Relaxed surfaces of NiPdP4 (P-1)

Miller indices refer to the conventional cell with roughly a = 4.5 Å, b = 4.3 Å, c = 5.7 Å, alpha = 113.3°, beta = 112.5°, gamma = 81.2°. A slab's termination, or an adsorbate's site, needn't be the most stable one. Unless it was free, the lattice is the bulk crystal's, which may come from another functional.

A (110) slab (3 Ni, 12 P and 3 Pd atoms), relaxed in r2SCAN+D4:
18
Lattice="5.7123 0 0 -0.0073 5.7294 0 0 0 20.6569" pbc="T T F"
P 0.403 1.64 7.187
Ni 4.118 2.359 7.575
Pd 1.234 5.257 7.59
P 1.991 3.067 7.721
P 3.415 0.316 7.822
P 4.851 4.345 7.847
P 2.032 2.906 9.934
P 3.401 0.168 10.023
Ni 1.367 0.848 10.328
Pd 4.22 3.712 10.328
P 5.046 1.528 10.634
P 0.695 4.519 10.723
P 5.031 1.38 12.835
P 3.588 3.08 12.809
P 0.736 4.358 12.936
Pd 1.493 2.168 13.067
Ni 4.321 5.066 13.082
P 2.331 0.056 13.47

A (110) slab with CO added as an adsorbate (1 C, 6 Ni, 1 O, 24 P and 6 Pd atoms), relaxed in r2SCAN+D4 with the first 20 atoms held:
38
Lattice="5.705 5.7294 0 -5.7195 5.7294 0 0 0 20.6569" pbc="T T F"
P 0.403 1.64 5.937
P 0.396 7.369 5.937
Ni -1.594 2.359 6.325
Pd -4.478 5.257 6.34
Pd 1.234 5.257 6.34
Ni -1.602 8.088 6.325
P 1.991 3.067 6.471
P 1.984 8.796 6.471
P -0.861 4.345 6.597
P -2.304 6.045 6.572
P 3.408 6.045 6.572
P -0.868 10.074 6.597
P 2.032 2.906 8.684
P 2.025 8.635 8.684
P -2.319 5.897 8.773
P 3.393 5.897 8.773
Pd -1.493 3.712 9.078
Ni -4.352 6.577 9.078
Ni 1.36 6.577 9.078
Pd -1.5 9.442 9.078
P -0.67 1.528 9.384
P -0.679 7.265 9.401
P 0.673 4.525 9.462
P 0.678 10.264 9.484
P -2.107 3.214 11.549
P -2.111 8.928 11.47
P -0.669 1.48 11.593
P -0.702 7.226 11.624
P 0.7 4.431 11.694
P 0.748 10.233 11.708
Pd 1.509 2.272 11.811
P 2.309 5.933 11.768
Pd 1.475 8.046 11.797
Ni -1.384 5.193 11.962
Ni 4.309 5.177 12.21
P -3.405 5.904 12.405
C 4.373 5.026 13.995
O 4.389 4.898 15.125

A (110) slab with CO added as an adsorbate (1 C, 6 Ni, 1 O, 24 P and 6 Pd atoms), relaxed in r2SCAN+D4 with the first 20 atoms held:
38
Lattice="5.705 5.7294 0 -5.7195 5.7294 0 0 0 20.6569" pbc="T T F"
P 0.403 1.64 5.937
P 0.396 7.369 5.937
Ni -1.594 2.359 6.325
Pd -4.478 5.257 6.34
Pd 1.234 5.257 6.34
Ni -1.602 8.088 6.325
P 1.991 3.067 6.471
P 1.984 8.796 6.471
P -0.861 4.345 6.597
P -2.304 6.045 6.572
P 3.408 6.045 6.572
P -0.868 10.074 6.597
P 2.032 2.906 8.684
P 2.025 8.635 8.684
P -2.319 5.897 8.773
P 3.393 5.897 8.773
Pd -1.493 3.712 9.078
Ni -4.352 6.577 9.078
Ni 1.36 6.577 9.078
Pd -1.5 9.442 9.078
P -0.664 1.519 9.386
P -0.675 7.256 9.358
P 0.7 4.529 9.498
P 0.69 10.255 9.496
P -2.094 3.053 11.488
P -0.653 1.4 11.61
P -0.657 7.157 11.57
P -2.098 8.886 11.553
P 0.802 4.41 11.714
P 0.695 10.036 11.717
Pd 1.522 2.229 11.821
Pd 1.519 7.896 11.85
Ni -1.379 5.075 11.868
Ni 4.364 5.11 12.005
P -3.428 5.823 12.083
P 2.344 5.806 12.444
C -2.381 5.278 13.474
O -2.157 5.135 14.61

A (110) slab (6 Ni, 24 P and 6 Pd atoms), relaxed in r2SCAN+D4 with the first 20 atoms held:
36
Lattice="5.705 5.7294 0 -5.7195 5.7294 0 0 0 20.6569" pbc="T T F"
P 0.403 1.64 5.937
P 0.396 7.369 5.937
Ni -1.594 2.359 6.325
Pd -4.478 5.257 6.34
Pd 1.234 5.257 6.34
Ni -1.602 8.088 6.325
P 1.991 3.067 6.471
P 1.984 8.796 6.471
P -0.861 4.345 6.597
P -2.304 6.045 6.572
P 3.408 6.045 6.572
P -0.868 10.074 6.597
P 2.032 2.906 8.684
P 2.025 8.635 8.684
P -2.319 5.897 8.773
P 3.393 5.897 8.773
Pd -1.493 3.712 9.078
Ni -4.352 6.577 9.078
Ni 1.36 6.577 9.078
Pd -1.5 9.442 9.078
P -0.667 1.527 9.382
P -0.675 7.257 9.387
P 0.694 4.517 9.472
P 0.687 10.248 9.473
P -0.68 1.376 11.581
P -2.125 3.075 11.555
P -0.689 7.103 11.587
P -2.131 8.8 11.575
P 0.733 4.35 11.683
P 0.729 10.083 11.684
Pd 1.492 2.162 11.825
Ni -1.391 5.061 11.83
Ni 4.321 5.059 11.822
Pd 1.484 7.891 11.812
P -3.389 5.778 12.23
P 2.324 5.78 12.201

A (110) slab (6 Ni, 24 P and 6 Pd atoms), relaxed in HSE06+D4 with the first 20 atoms held:
36
Lattice="5.705 5.7294 0 -5.7195 5.7294 0 0 0 20.6569" pbc="T T F"
P 0.403 1.64 5.937
P 0.396 7.369 5.937
Ni -1.594 2.359 6.325
Pd -4.478 5.257 6.34
Pd 1.234 5.257 6.34
Ni -1.602 8.088 6.325
P 1.991 3.067 6.471
P 1.984 8.796 6.471
P -0.861 4.345 6.597
P -2.304 6.045 6.572
P 3.408 6.045 6.572
P -0.868 10.074 6.597
P 2.032 2.906 8.684
P 2.025 8.635 8.684
P -2.319 5.897 8.773
P 3.393 5.897 8.773
Pd -1.493 3.712 9.078
Ni -4.352 6.577 9.078
Ni 1.36 6.577 9.078
Pd -1.5 9.442 9.078
P -0.67 1.533 9.338
P -0.678 7.262 9.338
P 0.685 4.518 9.403
P 0.677 10.247 9.403
P -0.696 1.415 11.528
P -2.142 3.101 11.482
P -0.704 7.144 11.528
P -2.149 8.83 11.482
P 0.702 4.378 11.618
P 0.694 10.107 11.618
Pd 1.467 2.21 11.744
Ni -1.406 5.099 11.737
Ni 4.306 5.099 11.737
Pd 1.46 7.94 11.744
P -3.421 5.824 11.992
P 2.291 5.824 11.992

A (110) slab with CO added as an adsorbate (1 C, 6 Ni, 1 O, 24 P and 6 Pd atoms), relaxed in HSE06+D4 with the first 20 atoms held:
38
Lattice="5.705 5.7294 0 -5.7195 5.7294 0 0 0 20.6569" pbc="T T F"
P 0.403 1.64 5.937
P 0.396 7.369 5.937
Ni -1.594 2.359 6.325
Pd -4.478 5.257 6.34
Pd 1.234 5.257 6.34
Ni -1.602 8.088 6.325
P 1.991 3.067 6.471
P 1.984 8.796 6.471
P -0.861 4.345 6.597
P -2.304 6.045 6.572
P 3.408 6.045 6.572
P -0.868 10.074 6.597
P 2.032 2.906 8.684
P 2.025 8.635 8.684
P -2.319 5.897 8.773
P 3.393 5.897 8.773
Pd -1.493 3.712 9.078
Ni -4.352 6.577 9.078
Ni 1.36 6.577 9.078
Pd -1.5 9.442 9.078
P -0.679 7.26 9.329
P -0.671 1.523 9.359
P 0.696 4.523 9.439
P 0.685 10.25 9.431
P -2.093 3.066 11.433
P -0.656 7.176 11.522
P -2.099 8.902 11.488
P -0.651 1.421 11.571
P 0.798 4.419 11.637
P 0.697 10.044 11.632
Pd 1.52 2.247 11.767
Ni -1.375 5.091 11.767
Pd 1.518 7.917 11.791
P -3.426 5.832 11.924
Ni 4.366 5.127 11.969
P 2.329 5.819 12.339
C -2.474 5.303 13.361
O -2.236 5.152 14.482
